Relaxed structures from a DFT study of a vacancy of Se beside a vacancy of Se in the same plane in free-standing monolayer 1T-SnSe2

They can include metastable forms and reference structures, such as a clean host or a free molecule. Learned potentials proposed many of the starting structures, and made any amorphous part.

A slab (Se70Sn36, charge +2), relaxed in r2SCAN+rVV10:
106
Lattice="22.8928 0 0 -11.4464 19.8258 0 0 0 19" pbc="T T F"
Se 4.01 4.484 7.537
Se 2.073 7.841 7.538
Se -0.035 4.388 7.743
Se 5.823 7.768 7.741
Se 1.809 1.067 7.787
Se 5.74 1.087 7.785
Se 7.72 4.41 7.807
Se -1.987 7.642 7.783
Se 17.04 7.719 7.809
Se -3.849 11 7.846
Se -0.004 11.036 7.784
Se 3.863 11.091 7.807
Se 11.389 17.512 7.816
Se -7.662 17.603 7.849
Se 9.565 1.091 7.91
Se 11.503 4.393 7.949
Se 9.591 7.722 7.869
Se 13.35 7.686 7.929
Se 11.45 11.018 7.889
Se 15.238 11.019 7.877
Se 7.666 11.055 7.87
Se -5.74 14.311 7.89
Se -1.92 14.32 7.885
Se 1.911 14.347 7.91
Se 9.515 14.33 7.932
Se 13.344 14.299 7.879
Se -3.821 17.612 7.886
Se 13.388 1.091 8.023
Se 5.74 14.377 7.951
Se 0.005 17.626 7.951
Se 3.823 17.658 8.024
Se 15.336 4.362 8.072
Se 7.631 17.713 8.076
Se 17.207 1.123 8.155
Se 21.003 1.303 8.337
Se 19.249 4.32 8.323
Sn 2.102 3.463 8.925
Sn 0.235 6.699 8.926
Sn 3.913 6.664 9.224
Sn 3.817 0.017 9.348
Sn 5.785 3.31 9.307
Sn 18.848 6.701 9.31
Sn -1.894 9.907 9.344
Sn 1.944 9.964 9.306
Sn 11.412 19.583 9.32
Sn 7.67 6.621 9.387
Sn 5.752 9.941 9.387
Sn 17.135 9.941 9.434
Sn -0.006 13.222 9.444
Sn 13.36 16.479 9.439
Sn -3.814 19.82 9.445
Sn 9.552 3.297 9.474
Sn 11.436 6.605 9.51
Sn 9.545 9.917 9.465
Sn 13.339 9.913 9.476
Sn -3.816 13.216 9.456
Sn 3.816 13.234 9.475
Sn 7.622 13.211 9.512
Sn 11.438 13.205 9.478
Sn 15.254 13.214 9.47
Sn -5.725 16.523 9.457
Sn -1.915 16.517 9.494
Sn 1.893 16.518 9.548
Sn -0.01 19.816 9.548
Sn 13.336 3.287 9.598
Sn 15.192 6.589 9.556
Sn 5.698 16.517 9.601
Sn 9.486 16.472 9.561
Sn 3.795 19.814 9.662
Sn 17.142 3.27 9.794
Sn 7.588 19.822 9.798
Sn -1.873 3.341 10.156
Se 1.888 5.495 10.687
Se 3.677 2.307 10.782
Se 0.017 8.638 10.781
Se 5.68 5.508 10.876
Se 3.794 8.773 10.875
Se 7.556 2.217 10.995
Se 9.495 5.51 11.042
Se -3.751 8.733 10.962
Se 7.607 8.798 10.994
Se -1.902 12.047 10.994
Se 1.881 12.044 10.994
Se -5.708 12.096 11.042
Se 5.702 12.076 11.043
Se -7.641 15.443 11.045
Se -3.837 15.408 11.049
Se -9.574 18.822 10.968
Se -5.779 18.765 10.996
Se 11.376 2.198 11.124
Se 13.317 5.523 11.149
Se 11.44 8.821 11.065
Se 15.281 8.831 11.052
Se 9.543 12.106 11.067
Se 13.36 12.119 11.054
Se -0.034 15.378 11.077
Se 3.775 15.362 11.125
Se 11.472 15.428 11.055
Se -1.961 18.717 11.077
Se 17.196 5.605 11.16
Se 7.625 15.38 11.152
Se 1.853 18.694 11.169
Se 9.634 18.696 11.166
Se 15.161 2.198 11.26
Se 5.666 18.642 11.262
Se 18.874 2.089 11.463

A slab (Se70Sn36), relaxed in r2SCAN+rVV10:
106
Lattice="22.8928 0 0 -11.4464 19.8258 0 0 0 19" pbc="T T F"
Se 4.019 4.478 7.554
Se 2.071 7.854 7.553
Se -0.027 4.389 7.72
Se 1.849 1.097 7.777
Se 5.724 1.101 7.796
Se 7.717 4.412 7.827
Se -1.949 7.663 7.773
Se 17.048 7.727 7.837
Se 5.85 7.786 7.761
Se -0.001 11.017 7.793
Se 3.864 11.09 7.824
Se 11.4 17.511 7.845
Se 9.571 1.101 7.917
Se 9.579 7.729 7.887
Se 13.366 7.699 7.939
Se -3.85 11.006 7.859
Se 7.666 11.041 7.885
Se 11.452 11.02 7.907
Se 15.245 11.003 7.895
Se -5.72 14.322 7.905
Se -1.937 14.331 7.895
Se 9.537 14.343 7.939
Se 13.335 14.314 7.897
Se 1.923 14.352 7.914
Se -7.659 17.599 7.863
Se -3.822 17.595 7.896
Se 0.001 17.625 7.949
Se 13.367 1.105 8.011
Se 11.499 4.383 7.955
Se 5.727 14.381 7.952
Se 3.822 17.637 8.01
Se 17.22 1.13 8.138
Se 15.33 4.367 8.064
Se 7.634 17.705 8.067
Se 20.953 1.317 8.293
Se 19.245 4.279 8.289
Sn 2.101 3.467 8.926
Sn 0.233 6.698 8.924
Sn 3.915 6.669 9.243
Sn 5.781 3.309 9.327
Sn 18.877 6.686 9.334
Sn 1.941 9.964 9.324
Sn 11.413 19.618 9.345
Sn 3.81 0.017 9.363
Sn 7.669 6.623 9.409
Sn -1.897 9.903 9.359
Sn 5.753 9.942 9.408
Sn 9.552 3.299 9.486
Sn 11.441 6.609 9.522
Sn 9.549 9.921 9.482
Sn 13.344 9.915 9.493
Sn 17.144 9.937 9.455
Sn -3.817 13.213 9.473
Sn -0.009 13.219 9.452
Sn 3.817 13.236 9.482
Sn 7.627 13.216 9.518
Sn 11.442 13.21 9.495
Sn 15.257 13.215 9.491
Sn -5.729 16.524 9.474
Sn -1.918 16.517 9.5
Sn 1.893 16.519 9.542
Sn 13.362 16.487 9.46
Sn -3.822 19.819 9.456
Sn -0.012 19.817 9.543
Sn 13.341 3.291 9.591
Sn 15.203 6.59 9.563
Sn 5.705 16.523 9.589
Sn 9.494 16.484 9.565
Sn 3.8 19.819 9.639
Sn 19.045 0.005 9.781
Sn 17.153 3.277 9.774
Sn -1.87 3.335 10.102
Se 1.836 5.468 10.698
Se 3.671 2.316 10.794
Se 0.021 8.636 10.791
Se 5.69 5.502 10.898
Se 3.792 8.79 10.897
Se 7.558 2.235 11.011
Se -3.764 8.781 10.984
Se 7.61 8.803 11.014
Se -1.914 12.039 11.01
Se 1.899 12.042 11.007
Se -9.532 18.78 10.993
Se -5.794 18.758 11.013
Se 11.386 2.199 11.125
Se 9.483 5.501 11.058
Se 11.44 8.838 11.082
Se 15.28 8.831 11.067
Se -5.691 12.081 11.063
Se 5.686 12.074 11.055
Se 9.558 12.1 11.081
Se 13.339 12.108 11.075
Se -3.833 15.41 11.063
Se -0.031 15.399 11.08
Se 3.781 15.372 11.121
Se 7.624 15.4 11.149
Se 11.47 15.43 11.07
Se -7.646 15.463 11.064
Se -1.944 18.709 11.082
Se 15.17 2.215 11.244
Se 13.33 5.515 11.151
Se 17.162 5.58 11.174
Se 5.683 18.642 11.245
Se 1.85 18.692 11.156
Se 9.59 18.678 11.183
Se 18.89 2.104 11.447

A slab (Se70Sn36), relaxed in r2SCAN+rVV10:
106
Lattice="22.8928 0 0 -11.4464 19.8258 0 0 0 19" pbc="T T F"
Se 3.999 4.489 7.614
Se 2.071 7.839 7.6
Se -0.066 4.418 7.706
Se 1.814 1.051 7.788
Se 5.743 1.103 7.81
Se 7.685 4.425 7.843
Se -1.974 7.627 7.761
Se 5.808 7.744 7.796
Se 17.048 7.727 7.787
Se -3.864 11.021 7.841
Se 0.029 11.052 7.803
Se 3.844 11.086 7.847
Se 11.408 17.503 7.784
Se -7.675 17.624 7.848
Se 9.555 1.084 7.909
Se 11.499 4.405 7.943
Se 9.576 7.724 7.893
Se 13.342 7.675 7.915
Se 7.666 11.05 7.897
Se 11.427 11.021 7.89
Se 15.257 11.029 7.867
Se -5.735 14.303 7.887
Se -1.915 14.328 7.888
Se 1.91 14.329 7.915
Se 9.51 14.303 7.919
Se 13.351 14.301 7.869
Se -3.803 17.632 7.887
Se -0.013 17.634 7.938
Se 13.381 1.096 7.989
Se 15.305 4.378 8.022
Se 5.736 14.366 7.951
Se 3.833 17.658 7.993
Se 7.615 17.707 8.033
Se 17.203 1.109 8.093
Se 21.008 1.287 8.244
Se 19.265 4.325 8.238
Sn 2.05 3.461 8.986
Sn 0.214 6.69 8.967
Sn 3.896 6.658 9.292
Sn 18.867 6.699 9.271
Sn 11.415 19.583 9.272
Sn 3.816 0.03 9.369
Sn 5.769 3.313 9.356
Sn 7.663 6.623 9.434
Sn -1.894 9.901 9.356
Sn 5.747 9.938 9.438
Sn 17.145 9.944 9.426
Sn 1.934 9.961 9.354
Sn 13.365 16.483 9.426
Sn 7.63 0.001 9.455
Sn 9.55 3.302 9.486
Sn 11.439 6.609 9.509
Sn 15.202 6.591 9.525
Sn 9.545 9.919 9.483
Sn 13.345 9.915 9.468
Sn -3.812 13.217 9.456
Sn -0.008 13.221 9.455
Sn 3.815 13.235 9.494
Sn 7.623 13.213 9.516
Sn 11.441 13.209 9.469
Sn 15.258 13.217 9.462
Sn -5.725 16.531 9.459
Sn -1.916 16.523 9.492
Sn 1.893 16.522 9.533
Sn 9.49 16.477 9.53
Sn -0.009 19.823 9.529
Sn 15.248 -0.002 9.612
Sn 13.346 3.292 9.562
Sn 5.701 16.524 9.57
Sn 19.042 0.009 9.736
Sn 17.166 3.281 9.727
Sn -1.838 3.331 10.048
Se 3.72 2.284 10.837
Se 1.862 5.531 10.754
Se 0.035 8.646 10.824
Se 5.679 5.509 10.933
Se 3.776 8.771 10.931
Se 7.556 2.212 11.017
Se -3.793 8.722 10.957
Se 7.636 8.803 11.036
Se 15.302 8.822 11.037
Se -5.713 12.099 11.036
Se -1.905 12.075 11.004
Se 1.881 12.061 11.02
Se 13.364 12.14 11.047
Se -7.662 15.438 11.041
Se 11.487 15.429 11.04
Se -9.595 18.814 10.954
Se -5.777 18.781 11.009
Se 11.417 2.196 11.112
Se 9.514 5.529 11.065
Se 13.332 5.52 11.126
Se 17.218 5.615 11.118
Se 11.437 8.818 11.069
Se 5.71 12.115 11.072
Se 9.548 12.115 11.07
Se -3.818 15.406 11.05
Se -0.042 15.385 11.075
Se 3.797 15.381 11.118
Se 7.617 15.393 11.132
Se -1.951 18.722 11.072
Se 1.868 18.72 11.14
Se 9.635 18.74 11.127
Se 15.173 2.198 11.207
Se 5.676 18.657 11.212
Se 18.922 2.096 11.4

A slab (Se70Sn36), relaxed in r2SCAN+rVV10:
106
Lattice="22.8928 0 0 -11.4464 19.8258 0 0 0 19" pbc="T T F"
Se 2.085 7.842 7.54
Se 4.05 4.499 7.57
Se -0.01 4.353 7.657
Se -1.971 7.657 7.745
Se 1.924 1.068 7.786
Se 17.017 7.743 7.817
Se 5.834 7.787 7.791
Se 0.002 11.031 7.786
Se 3.867 11.087 7.839
Se 5.732 1.078 7.859
Se 7.718 4.411 7.873
Se 9.577 7.74 7.929
Se -3.852 11.001 7.853
Se 15.221 11.046 7.921
Se 7.672 11.082 7.932
Se -5.731 14.318 7.932
Se -1.921 14.316 7.909
Se 1.916 14.344 7.935
Se -7.656 17.586 7.938
Se -3.819 17.588 7.926
Se 9.562 1.095 7.96
Se 13.353 1.097 8.049
Se 11.486 4.398 7.997
Se 13.337 7.71 7.97
Se 11.443 11.058 7.968
Se 5.734 14.381 7.997
Se 9.549 14.409 8.048
Se 13.315 14.375 8
Se 0.002 17.622 7.977
Se 3.816 17.635 8.048
Se 15.312 4.37 8.082
Se 7.629 17.688 8.14
Se 17.174 1.11 8.174
Se 20.816 1.282 8.241
Se 11.404 17.749 8.162
Se 19.222 4.327 8.272
Sn 2.115 3.409 8.88
Sn 0.225 6.655 8.867
Sn 3.902 6.646 9.248
Sn 18.842 6.685 9.285
Sn -1.891 9.889 9.331
Sn 1.937 9.947 9.315
Sn 3.781 0.007 9.444
Sn 5.773 3.29 9.371
Sn 7.658 6.624 9.445
Sn 5.751 9.948 9.431
Sn 17.133 9.944 9.445
Sn 9.544 3.298 9.533
Sn 9.545 9.942 9.527
Sn 13.332 9.936 9.527
Sn -7.643 13.24 9.528
Sn -3.82 13.213 9.479
Sn -0.005 13.213 9.457
Sn 3.821 13.237 9.507
Sn -5.738 16.532 9.514
Sn -1.92 16.515 9.519
Sn -3.824 19.814 9.49
Sn 13.335 3.288 9.624
Sn 11.428 6.617 9.556
Sn 15.187 6.59 9.575
Sn 7.634 13.251 9.573
Sn 11.439 13.258 9.59
Sn 1.898 16.52 9.568
Sn 5.715 16.537 9.643
Sn -9.547 16.559 9.61
Sn -0.015 19.814 9.578
Sn 9.52 16.569 9.712
Sn 3.795 19.82 9.676
Sn 19.062 0.013 9.817
Sn -0.019 0.066 9.802
Sn 17.151 3.265 9.784
Sn -1.85 3.262 10.02
Se 1.827 5.439 10.649
Se 3.68 2.345 10.837
Se 0.014 8.612 10.752
Se 5.671 5.513 10.921
Se -3.746 8.715 10.943
Se 3.777 8.762 10.895
Se 7.601 8.808 11.044
Se -1.902 12.021 10.996
Se 1.881 12.028 11.006
Se 7.569 2.236 11.055
Se 9.489 5.516 11.094
Se 11.438 8.83 11.115
Se 15.284 8.832 11.072
Se -5.683 12.061 11.069
Se 5.683 12.066 11.083
Se 9.537 12.1 11.141
Se 13.364 12.105 11.124
Se -7.602 15.403 11.123
Se -3.821 15.396 11.081
Se -0.03 15.374 11.091
Se -1.936 18.708 11.109
Se -5.737 18.769 11.052
Se 11.382 2.201 11.162
Se 13.313 5.531 11.174
Se 17.166 5.598 11.155
Se 3.768 15.367 11.153
Se 7.602 15.376 11.218
Se 11.47 15.421 11.213
Se -9.321 18.672 11.217
Se 1.846 18.696 11.186
Se 15.16 2.228 11.273
Se 5.652 18.673 11.281
Se 9.425 18.643 11.393
Se 18.881 2.146 11.46

A slab (Se70Sn36, charge +1, net moment 1 μB), relaxed in r2SCAN+rVV10:
106
Lattice="22.8928 0 0 -11.4464 19.8258 0 0 0 19" pbc="T T F"
Se 4.008 4.489 7.574
Se 2.074 7.84 7.579
Se -0.046 4.401 7.724
Se 1.814 1.062 7.779
Se 5.748 1.095 7.793
Se 7.707 4.417 7.824
Se -1.976 7.636 7.78
Se 17.047 7.725 7.801
Se 5.816 7.756 7.772
Se 0.016 11.043 7.802
Se 3.856 11.087 7.834
Se 11.4 17.508 7.796
Se -7.663 17.61 7.844
Se 9.564 1.087 7.908
Se 11.505 4.399 7.946
Se 9.587 7.723 7.882
Se 13.348 7.681 7.923
Se -3.851 11.008 7.851
Se 11.443 11.019 7.891
Se 15.252 11.024 7.876
Se 7.669 11.052 7.885
Se -5.734 14.305 7.891
Se -1.912 14.322 7.891
Se 1.915 14.337 7.917
Se 9.514 14.316 7.925
Se 13.353 14.299 7.874
Se -3.808 17.62 7.886
Se 0 17.628 7.945
Se 13.389 1.094 8.005
Se 15.322 4.37 8.045
Se 5.742 14.371 7.954
Se 3.832 17.657 8.009
Se 17.206 1.116 8.121
Se 7.626 17.707 8.052
Se 21.006 1.291 8.283
Se 19.259 4.323 8.279
Sn 2.079 3.462 8.949
Sn 0.226 6.691 8.957
Sn 5.78 3.311 9.328
Sn 3.906 6.661 9.262
Sn 18.86 6.7 9.291
Sn 1.943 9.962 9.34
Sn 11.416 19.585 9.29
Sn 3.821 0.024 9.351
Sn 7.669 6.622 9.411
Sn -1.888 9.904 9.36
Sn 5.754 9.938 9.417
Sn 17.144 9.942 9.435
Sn 13.367 16.482 9.428
Sn -3.811 19.822 9.447
Sn 9.554 3.299 9.479
Sn 11.439 6.607 9.51
Sn 15.198 6.59 9.541
Sn 9.549 9.918 9.475
Sn 13.345 9.915 9.475
Sn -3.81 13.216 9.461
Sn -0.002 13.221 9.455
Sn 3.82 13.234 9.489
Sn 7.626 13.211 9.515
Sn 11.443 13.208 9.474
Sn 15.26 13.216 9.469
Sn -5.721 16.527 9.457
Sn -1.911 16.52 9.494
Sn 1.898 16.52 9.542
Sn 9.491 16.475 9.543
Sn -0.006 19.819 9.537
Sn 13.344 3.289 9.58
Sn 5.704 16.521 9.586
Sn 3.802 19.819 9.635
Sn 19.043 0.004 9.762
Sn 17.156 3.277 9.755
Sn -1.848 3.335 10.099
Se 1.879 5.501 10.722
Se 3.699 2.297 10.802
Se 0.032 8.646 10.813
Se 5.681 5.506 10.904
Se 3.791 8.77 10.91
Se 7.558 2.213 11.003
Se -3.769 8.726 10.964
Se 7.626 8.8 11.017
Se 15.294 8.827 11.047
Se -5.709 12.097 11.044
Se -1.899 12.061 11.006
Se 1.886 12.054 11.014
Se -7.648 15.443 11.042
Se 11.483 15.432 11.045
Se -9.58 18.818 10.953
Se -5.774 18.774 10.998
Se 11.4 2.198 11.117
Se 9.507 5.518 11.053
Se 13.326 5.521 11.137
Se 17.209 5.609 11.138
Se 11.441 8.819 11.068
Se 5.712 12.094 11.061
Se 9.549 12.111 11.069
Se 13.365 12.131 11.052
Se -3.825 15.41 11.052
Se -0.034 15.383 11.079
Se 3.792 15.375 11.124
Se 7.626 15.388 11.142
Se -1.953 18.72 11.073
Se 9.639 18.72 11.142
Se 15.173 2.198 11.231
Se 1.865 18.708 11.154
Se 5.677 18.654 11.235
Se 18.906 2.098 11.426

A slab (Se70Sn36, charge +1, net moment 1 μB), relaxed in r2SCAN+rVV10:
106
Lattice="22.8928 0 0 -11.4464 19.8258 0 0 0 19" pbc="T T F"
Se 21.011 0.902 7.319
Se 18.884 4.541 7.316
Se 17.13 1.084 7.61
Se 16.992 7.861 7.59
Se 11.489 17.405 7.604
Se 15.147 4.446 7.681
Se 7.615 17.518 7.674
Se 13.327 1.108 7.828
Se 13.24 7.731 7.812
Se 15.226 11.057 7.841
Se 9.504 14.219 7.808
Se 13.372 14.279 7.848
Se 3.809 17.604 7.821
Se 11.361 4.412 7.916
Se -3.784 11.03 7.898
Se 11.386 10.984 7.878
Se -5.71 14.331 7.911
Se -1.874 14.325 7.936
Se 5.695 14.259 7.896
Se 0.006 17.63 7.918
Se -7.601 17.662 7.933
Se -3.793 17.66 7.95
Se 9.509 1.116 7.976
Se 1.942 1.188 8.03
Se -1.824 7.681 7.989
Se 9.436 7.677 8.002
Se 7.559 10.944 7.985
Se 0.046 10.982 8.036
Se 1.909 14.294 7.955
Se 5.71 1.165 8.093
Se 7.512 4.399 8.137
Se 3.773 10.945 8.079
Se -0.012 4.41 8.202
Se 5.606 7.623 8.206
Se 1.85 7.621 8.318
Sn 20.741 3.183 8.433
Se 3.604 4.321 8.492
Sn 18.871 6.825 8.98
Sn 11.55 19.553 8.996
Sn 17.129 3.329 9.087
Sn 7.64 19.792 9.08
Sn 15.263 0.004 9.341
Sn 15.193 6.644 9.271
Sn 9.541 16.457 9.268
Sn 13.336 3.309 9.388
Sn 13.319 9.922 9.421
Sn -5.757 10 9.395
Sn 11.436 13.192 9.423
Sn -9.475 16.46 9.415
Sn 5.724 16.514 9.376
Sn 11.447 0.006 9.49
Sn 11.408 6.609 9.493
Sn 9.506 9.896 9.536
Sn -7.631 13.222 9.468
Sn -3.804 13.241 9.491
Sn 7.615 13.194 9.477
Sn -5.7 16.525 9.501
Sn -1.898 16.531 9.513
Sn 1.913 16.525 9.479
Sn 3.822 0.009 9.624
Sn 7.63 -0.001 9.59
Sn 9.525 3.299 9.584
Sn -1.912 9.931 9.558
Sn -0.002 13.224 9.556
Sn 3.811 13.216 9.556
Sn 7.602 6.592 9.709
Sn 1.897 9.923 9.738
Sn 5.699 9.899 9.672
Sn 5.703 3.279 9.828
Sn 3.798 6.584 9.948
Sn 0.046 6.633 9.994
Sn 1.839 3.232 10.291
Se 19.376 2.389 10.482
Se 17.364 5.495 10.676
Se 9.626 18.918 10.674
Se 15.415 2.259 10.847
Se 5.849 18.834 10.84
Se -3.917 8.714 10.923
Se 15.276 8.777 10.921
Se 11.419 15.453 10.927
Se 13.456 5.507 10.963
Se -5.745 12.103 11.047
Se 13.341 12.108 11.018
Se 3.87 15.502 11.048
Se 7.681 15.516 10.953
Se -9.681 18.677 10.962
Se 1.986 18.767 11.012
Se 11.552 2.208 11.065
Se 11.478 8.813 11.059
Se -1.956 12.14 11.11
Se 9.549 12.148 11.053
Se 5.757 12.198 11.147
Se -7.651 15.396 11.059
Se -3.807 15.414 11.084
Se 0.019 15.452 11.095
Se -5.718 18.647 11.14
Se -1.864 18.716 11.11
Se 7.735 2.162 11.235
Se 9.624 5.502 11.175
Se 7.671 8.846 11.218
Se 1.908 12.199 11.193
Se -0.096 9.017 11.34
Se 5.798 5.498 11.411
Se 3.835 8.907 11.353
Se 4.05 1.973 11.468
Se 1.977 5.694 11.684

A slab (Se70Sn36, charge +2), relaxed in HSE06:
106
Lattice="22.9362 0 0 -11.4681 19.8634 0 0 0 19" pbc="T T F"
Se 4.038 4.508 7.548
Se 2.1 7.866 7.549
Se 1.821 1.082 7.794
Se 5.755 1.099 7.794
Se -0.019 4.403 7.77
Se 7.741 4.424 7.823
Se -1.976 7.658 7.795
Se 17.07 7.738 7.808
Se 5.844 7.789 7.763
Se 0.006 11.055 7.795
Se 3.879 11.114 7.823
Se 11.412 17.537 7.808
Se 9.583 1.096 7.913
Se 9.612 7.739 7.885
Se 13.378 7.702 7.939
Se -3.853 11.017 7.856
Se 11.474 11.039 7.902
Se 15.268 11.041 7.885
Se 7.685 11.076 7.885
Se -5.749 14.338 7.9
Se -1.923 14.344 7.892
Se 13.372 14.326 7.886
Se 1.917 14.372 7.914
Se 9.537 14.357 7.94
Se -7.677 17.639 7.857
Se -3.831 17.647 7.892
Se 0.003 17.658 7.949
Se 13.414 1.094 8.019
Se 11.526 4.404 7.955
Se 5.754 14.402 7.955
Se 3.832 17.69 8.019
Se 15.367 4.372 8.076
Se 7.647 17.744 8.076
Se 17.246 1.13 8.159
Se 21.05 1.306 8.356
Se 19.3 4.335 8.353
Sn 2.126 3.487 8.916
Sn 0.26 6.718 8.917
Sn 3.933 6.685 9.232
Sn 3.822 0.028 9.334
Sn 5.806 3.322 9.309
Sn 18.878 6.719 9.294
Sn -1.889 9.917 9.336
Sn 1.957 9.989 9.31
Sn 11.434 19.609 9.294
Sn 7.693 6.638 9.395
Sn 5.772 9.964 9.395
Sn 17.17 9.961 9.426
Sn -3.82 13.239 9.45
Sn -0.003 13.246 9.435
Sn 13.388 16.512 9.429
Sn -3.82 19.86 9.435
Sn 9.575 3.304 9.469
Sn 11.461 6.619 9.507
Sn 9.569 9.939 9.468
Sn 13.368 9.934 9.474
Sn 7.64 13.238 9.506
Sn 11.464 13.232 9.473
Sn 15.287 13.24 9.464
Sn 3.826 13.262 9.469
Sn -1.919 16.549 9.483
Sn 1.897 16.55 9.53
Sn -5.736 16.558 9.451
Sn -0.01 19.853 9.529
Sn 13.363 3.292 9.582
Sn 15.218 6.6 9.552
Sn 5.71 16.548 9.583
Sn 9.502 16.501 9.553
Sn 3.803 19.852 9.639
Sn 17.172 3.28 9.789
Sn 7.603 19.853 9.786
Sn -1.887 3.327 10.199
Se 1.915 5.519 10.674
Se 3.69 2.321 10.76
Se 0.031 8.656 10.761
Se 5.703 5.523 10.867
Se -3.756 8.737 10.939
Se 3.811 8.799 10.867
Se -9.603 18.865 10.939
Se 7.58 2.22 10.977
Se 9.522 5.52 11.028
Se 7.632 8.821 10.986
Se 11.47 8.84 11.05
Se 15.316 8.847 11.031
Se -5.716 12.118 11.021
Se -1.902 12.064 10.97
Se 1.89 12.076 10.977
Se 5.718 12.108 11.027
Se 9.567 12.135 11.049
Se 13.39 12.146 11.035
Se -3.841 15.438 11.026
Se -0.031 15.409 11.049
Se -7.654 15.476 11.022
Se 11.497 15.462 11.032
Se -5.794 18.806 10.97
Se -1.961 18.753 11.048
Se 11.405 2.199 11.097
Se 13.342 5.53 11.127
Se 17.217 5.617 11.138
Se 3.784 15.398 11.098
Se 7.637 15.41 11.127
Se 1.858 18.729 11.133
Se 9.649 18.724 11.137
Se 15.188 2.196 11.231
Se 5.674 18.677 11.23
Se 18.902 2.084 11.452

A slab (Se70Sn36, charge +1, net moment 1 μB), relaxed in HSE06:
106
Lattice="22.9362 0 0 -11.4681 19.8634 0 0 0 19" pbc="T T F"
Se 21.043 0.904 7.293
Se 18.906 4.544 7.285
Se 17.154 1.082 7.58
Se 17.002 7.884 7.578
Se 11.512 17.418 7.6
Se 15.166 4.461 7.672
Se 7.636 17.543 7.662
Se 13.345 1.109 7.825
Se 13.251 7.748 7.82
Se 9.522 14.233 7.813
Se 3.814 17.631 7.814
Se 11.374 4.419 7.933
Se 11.404 11.001 7.896
Se -3.8 11.054 7.902
Se 15.247 11.078 7.853
Se 5.707 14.281 7.901
Se 13.396 14.301 7.862
Se -5.724 14.358 7.921
Se -1.878 14.351 7.94
Se 0.007 17.663 7.923
Se 9.526 1.118 7.994
Se -1.84 7.69 8.005
Se 9.446 7.688 8.029
Se 0.043 10.995 8.046
Se 7.571 10.956 8.007
Se 1.915 14.317 7.96
Se -7.614 17.691 7.952
Se -3.8 17.692 7.963
Se 1.942 1.178 8.055
Se 5.718 1.164 8.122
Se 3.783 10.963 8.098
Se -0.023 4.424 8.226
Se 7.522 4.402 8.177
Se 5.616 7.63 8.248
Se 1.867 7.634 8.346
Sn 20.774 3.193 8.391
Se 3.607 4.323 8.56
Sn 18.887 6.854 8.95
Sn 17.165 3.335 9.038
Sn 11.586 19.563 8.984
Sn 7.659 19.836 9.027
Sn 15.213 6.659 9.247
Sn 9.559 16.482 9.244
Sn 15.294 0.003 9.308
Sn 13.361 3.313 9.374
Sn 13.339 9.939 9.423
Sn -5.774 10.028 9.39
Sn 11.456 13.213 9.423
Sn -9.484 16.48 9.419
Sn 5.736 16.545 9.356
Sn 11.468 0.003 9.483
Sn 11.426 6.619 9.497
Sn -1.924 9.943 9.547
Sn 9.522 9.911 9.546
Sn -7.647 13.245 9.468
Sn -0.003 13.245 9.545
Sn 3.818 13.24 9.55
Sn 7.628 13.216 9.473
Sn -3.813 13.265 9.479
Sn -5.708 16.553 9.5
Sn -1.901 16.56 9.505
Sn 1.917 16.554 9.467
Sn 3.827 0.008 9.637
Sn 9.543 3.3 9.595
Sn -3.825 19.859 9.596
Sn 7.617 6.6 9.732
Sn 1.9 9.941 9.743
Sn 5.709 9.916 9.686
Sn 5.712 3.278 9.862
Sn 0.074 6.642 10.018
Sn 3.812 6.592 9.99
Se 19.394 2.385 10.422
Sn 1.834 3.227 10.365
Se 17.403 5.507 10.623
Se 9.648 18.961 10.625
Se 15.455 2.265 10.798
Se 5.871 18.876 10.786
Se 13.489 5.515 10.937
Se -3.942 8.743 10.896
Se 15.302 8.785 10.895
Se 11.433 15.483 10.903
Se 7.699 15.552 10.922
Se 11.583 2.208 11.046
Se 11.5 8.828 11.05
Se -5.758 12.13 11.028
Se 13.362 12.127 11.004
Se 9.565 12.173 11.04
Se -7.661 15.414 11.048
Se 3.879 15.532 11.02
Se -9.695 18.691 10.951
Se 1.999 18.804 10.979
Se -1.963 12.161 11.082
Se 5.766 12.227 11.133
Se -3.812 15.435 11.063
Se 0.021 15.478 11.069
Se -5.724 18.668 11.128
Se -1.862 18.746 11.092
Se 7.765 2.155 11.235
Se 9.648 5.508 11.173
Se 7.686 8.864 11.219
Se 1.91 12.228 11.172
Se -0.107 9.039 11.325
Se 5.825 5.506 11.431
Se 3.845 8.94 11.355
Se 4.083 1.951 11.486
Se 1.987 5.732 11.715
